Relaxed structures: P63mc CuI(10-10) on F-43m InP(111)B

2 cells of CuI(10-10) on 4 of InP(111)B, with [1-21-3] along [10-1]; the film is strained by +3.5% and −1.3% in the plane and −0.7% along its normal. The learned potential PET-MAD placed the film on the substrate, for up to three pairs of terminations. DFT then relaxed up to 6 Å on each side of the interface, with the rest of the substrate held and the rest of the film rigid, and the same atoms of each slab alone.

The interface (20 Cu, 20 I, 28 In and 28 P atoms), relaxed in r2SCAN+rVV10:
96
Lattice="8.3241 0 0 -4.162 7.2089 0 0 0 53.76" pbc="T T F"
In 4.173 2.575 7.393
In -2.222 5.916 7.392
In 2.248 5.921 7.391
P 0.015 0.289 7.508
P -1.818 3.456 7.507
P 1.844 3.461 7.504
P 0.013 7.205 7.576
In 0.009 0.018 10.096
In -2.058 3.595 10.096
In 2.071 3.595 10.093
In 0.01 7.208 10.186
P 2.083 1.206 10.984
P 6.259 1.204 10.985
P 0.007 4.796 10.984
P 4.169 4.805 10.965
In 2.081 1.202 13.524
In 6.243 1.202 13.524
In 0 4.806 13.524
In 4.162 4.806 13.524
P 0 2.403 14.374
P 4.162 2.403 14.374
P -2.081 6.007 14.374
P 2.081 6.007 14.374
In 0 2.403 16.923
In 4.162 2.403 16.923
In -2.081 6.007 16.923
In 2.081 6.007 16.923
P 0 0 17.772
P 4.162 0 17.772
P -2.081 3.604 17.772
P 2.081 3.604 17.772
In 0 0 20.321
In 4.162 0 20.321
In -2.081 3.604 20.321
In 2.081 3.604 20.321
P 2.081 1.202 21.171
P 6.243 1.202 21.171
P 0 4.806 21.171
P 4.162 4.806 21.171
In 2.081 1.202 23.719
In 6.243 1.202 23.719
In 0 4.806 23.719
In 4.162 4.806 23.719
P -0.008 2.401 24.529
P -2.088 6.001 24.524
P 2.095 6.015 24.486
P 4.161 2.403 24.729
In 2.238 6.11 26.989
In 0.005 2.365 27.058
In -2.12 6.046 27.052
In 4.167 2.42 27.413
P 1.981 3.722 27.938
P 0.042 7.084 27.926
P 0.073 0.049 28.094
P -1.982 3.671 28.092
In 0.317 5.01 29.455
Cu 0.175 0.081 30.305
Cu -1.837 3.754 30.356
I 4.217 2.47 31.041
I 2.167 6.088 31.398
I -0.03 2.365 31.939
I -2.151 6.048 31.936
Cu 4.21 0.202 32.234
Cu 2.248 3.587 32.241
Cu -0.868 1.937 34.411
Cu -2.944 5.536 34.409
I 5.168 0.639 34.615
I 3.104 4.216 34.616
I 0.972 0.595 35.714
Cu 3.231 1.905 35.703
I -1.109 4.199 35.714
Cu 1.15 5.509 35.703
Cu 0.112 0.094 38.123
I 4.088 2.403 38.113
Cu -1.969 3.698 38.123
I 2.007 6.008 38.113
Cu 4.272 0.102 39.328
I -0.069 2.397 39.339
Cu 2.191 3.707 39.328
I -2.149 6.002 39.339
I 5.129 0.601 41.738
Cu -0.929 1.896 41.748
I 3.048 4.206 41.738
Cu -3.01 5.5 41.748
I 1.04 0.631 42.829
I -1.041 4.235 42.829
Cu 3.284 1.935 43.218
Cu 1.203 5.54 43.218
Cu 4.179 0.059 44.919
Cu 2.098 3.664 44.919
Cu 0.38 0.259 45.321
Cu -1.702 3.864 45.321
I 4.386 2.582 45.473
I 2.305 6.186 45.473
I 0.263 2.594 46.368
I -1.818 6.199 46.368

The strained slab of P63mc CuI(10-10) alone (20 Cu and 20 I atoms), relaxed in r2SCAN+rVV10:
40
Lattice="8.3241 0 0 -4.162 7.2089 0 0 0 28.8" pbc="T T F"
I 4.424 2.589 6.752
I 2.367 6.206 6.771
I 0.245 2.572 7.666
I -1.835 6.181 7.661
Cu 4.563 0.26 7.813
Cu 2.475 3.869 7.812
Cu 0.037 0.048 8.244
Cu -2.048 3.654 8.169
Cu -0.865 1.94 9.919
Cu -2.943 5.539 9.916
I 5.207 0.646 10.304
I 3.128 4.249 10.304
I 0.979 0.6 11.394
Cu 3.238 1.909 11.383
I -1.102 4.204 11.394
Cu 1.157 5.514 11.383
Cu 0.119 0.099 13.803
I 4.095 2.408 13.793
Cu -1.962 3.703 13.803
I 2.014 6.013 13.793
Cu 4.279 0.107 15.008
I -0.062 2.402 15.019
Cu 2.197 3.712 15.008
I -2.143 6.006 15.019
I 5.136 0.606 17.418
Cu -0.922 1.901 17.428
I 3.055 4.21 17.418
Cu -3.003 5.505 17.428
I 1.047 0.636 18.509
I -1.034 4.24 18.509
Cu 3.291 1.94 18.898
Cu 1.21 5.544 18.898
Cu 4.186 0.064 20.599
Cu 2.105 3.669 20.599
Cu 0.386 0.264 21.001
Cu -1.695 3.868 21.001
I 4.393 2.587 21.153
I 2.312 6.191 21.153
I 0.27 2.599 22.048
I -1.811 6.203 22.048

The interface (20 Cu, 20 I, 28 In and 28 P atoms), relaxed in r2SCAN+rVV10:
96
Lattice="8.3241 0 0 -4.162 7.2089 0 0 0 56" pbc="T T F"
P -2.079 6.01 7.45
In -2.077 3.839 9.019
In -3.952 7.098 9.025
In -0.203 7.091 9.026
P 6.247 1.202 9.608
In 2.088 3.614 9.909
P 2.087 1.191 10.199
P -0.014 4.817 10.199
P 4.189 4.822 10.2
In 6.242 1.203 12.388
In 2.081 1.203 12.725
In 0.002 4.806 12.724
In 4.161 4.806 12.725
P 0 2.403 13.485
P 4.162 2.403 13.485
P -2.081 6.007 13.485
P 2.081 6.007 13.485
In 0 2.403 16.033
In 4.162 2.403 16.033
In -2.081 6.007 16.033
In 2.081 6.007 16.033
P 0 0 16.883
P 4.162 0 16.883
P -2.081 3.604 16.883
P 2.081 3.604 16.883
In 0 0 19.432
In 4.162 0 19.432
In -2.081 3.604 19.432
In 2.081 3.604 19.432
P 2.081 1.202 20.281
P 6.243 1.202 20.281
P 0 4.806 20.281
P 4.162 4.806 20.281
In 2.081 1.202 22.83
In 6.243 1.202 22.83
In 0 4.806 22.83
In 4.162 4.806 22.83
P 0 2.403 23.68
P 4.162 2.403 23.68
P -2.081 6.007 23.68
P 2.081 6.007 23.68
In -0.002 2.386 26.234
In 4.148 2.408 26.231
In -2.12 6.027 26.218
In 2.092 6.012 26.234
P 8.313 0.003 27.089
P -2.069 3.629 27.051
P 2.057 3.615 27.127
P -0.018 7.182 27.051
In 8.245 0.04 29.646
In 4.184 0.346 29.565
In 5.949 3.405 29.564
In 2.434 3.394 29.659
P 2.038 1.113 30.651
P 6.237 1.2 30.681
P 4.211 4.878 30.651
Cu 1.935 1.321 32.852
Cu 3.979 4.861 32.852
I -0.316 2.683 33.25
I 1.674 6.13 33.249
Cu 6.106 1.273 34.238
I 3.827 2.589 34.208
I -2.497 6.24 34.227
Cu -0.261 4.949 34.438
Cu 2.973 3.078 36.608
Cu -3.315 6.708 36.645
I 6.909 0.81 36.719
I 0.703 4.393 36.789
I 2.742 0.808 37.903
Cu -1.237 3.111 37.892
I 4.824 4.412 37.903
Cu 0.844 6.715 37.892
Cu 1.878 1.302 40.312
I -0.376 2.618 40.303
Cu 3.959 4.907 40.312
I 1.705 6.222 40.303
Cu 6.047 1.308 41.517
I 3.783 2.61 41.528
Cu -0.196 4.913 41.517
I -2.46 6.214 41.528
I 6.907 0.815 43.927
Cu 2.919 3.104 43.937
I 0.664 4.42 43.927
Cu -3.324 6.709 43.937
I 2.808 0.767 45.019
I 4.888 4.372 45.019
Cu -1.184 3.08 45.407
Cu 0.897 6.685 45.407
Cu 5.963 1.367 47.109
Cu -0.28 4.971 47.109
Cu 2.155 1.153 47.511
Cu 4.237 4.758 47.511
I -0.073 2.449 47.663
I 2.008 6.053 47.663
I 4.119 2.421 48.558
I -2.124 6.026 48.558
